Relaxed surfaces of LaBi (Fm-3m)

Miller indices refer to the conventional cell with roughly a = 6.7 Å. A slab's termination, or an adsorbate's site, needn't be the most stable one. Unless it was free, the lattice is the bulk crystal's, which may come from another functional.

A (110) slab with H added as an adsorbate (8 Bi, 1 H and 8 La atoms), relaxed in r2SCAN with the first 10 atoms held:
17
Lattice="6.6619 0 0 0 9.4214 0 0 0 25.0614" pbc="T T F"
Bi 3.331 0 6.594
La 0 0 6.834
Bi 0 2.362 8.908
Bi 0 7.059 8.908
La 3.331 2.184 8.986
La 3.331 7.238 8.986
Bi 3.331 4.711 11.146
La 0 4.711 11.183
La 0 0 11.378
Bi 3.331 0 11.416
Bi 0 2.377 13.651
Bi 0 7.045 13.651
La 3.331 2.236 13.787
La 3.331 7.187 13.788
H 3.331 0.001 14.541
La 0 4.711 15.778
Bi 3.331 4.711 15.973

A (110) slab with H added as an adsorbate (8 Bi, 1 H and 8 La atoms), relaxed in r2SCAN with the first 10 atoms held:
17
Lattice="6.6619 0 0 0 9.4214 0 0 0 25.0614" pbc="T T F"
Bi 3.331 0 6.594
La 0 0 6.834
Bi 0 2.362 8.908
Bi 0 7.059 8.908
La 3.331 2.184 8.986
La 3.331 7.238 8.986
Bi 3.331 4.711 11.146
La 0 4.711 11.183
La 0 0 11.378
Bi 3.331 0 11.416
La 3.334 2.509 13.507
La 3.343 6.876 13.559
Bi 0.014 7.101 13.639
Bi 0.001 2.358 13.695
H 4.415 6.036 15.58
La 6.555 4.771 15.691
Bi 3.251 4.563 16.192

A (110) slab (8 Bi and 8 La atoms), relaxed in r2SCAN with the first 10 atoms held:
16
Lattice="6.6619 0 0 0 9.4214 0 0 0 25.0614" pbc="T T F"
Bi 3.331 0 6.594
La 0 0 6.834
Bi 0 2.362 8.908
Bi 0 7.059 8.908
La 3.331 2.184 8.986
La 3.331 7.238 8.986
Bi 3.331 4.711 11.146
La 0 4.711 11.183
La 0 0 11.378
Bi 3.331 0 11.416
La 3.331 2.526 13.571
La 3.331 6.897 13.573
Bi 0 2.353 13.653
Bi 0 7.069 13.653
La 0 4.711 15.728
Bi 3.331 4.711 15.957
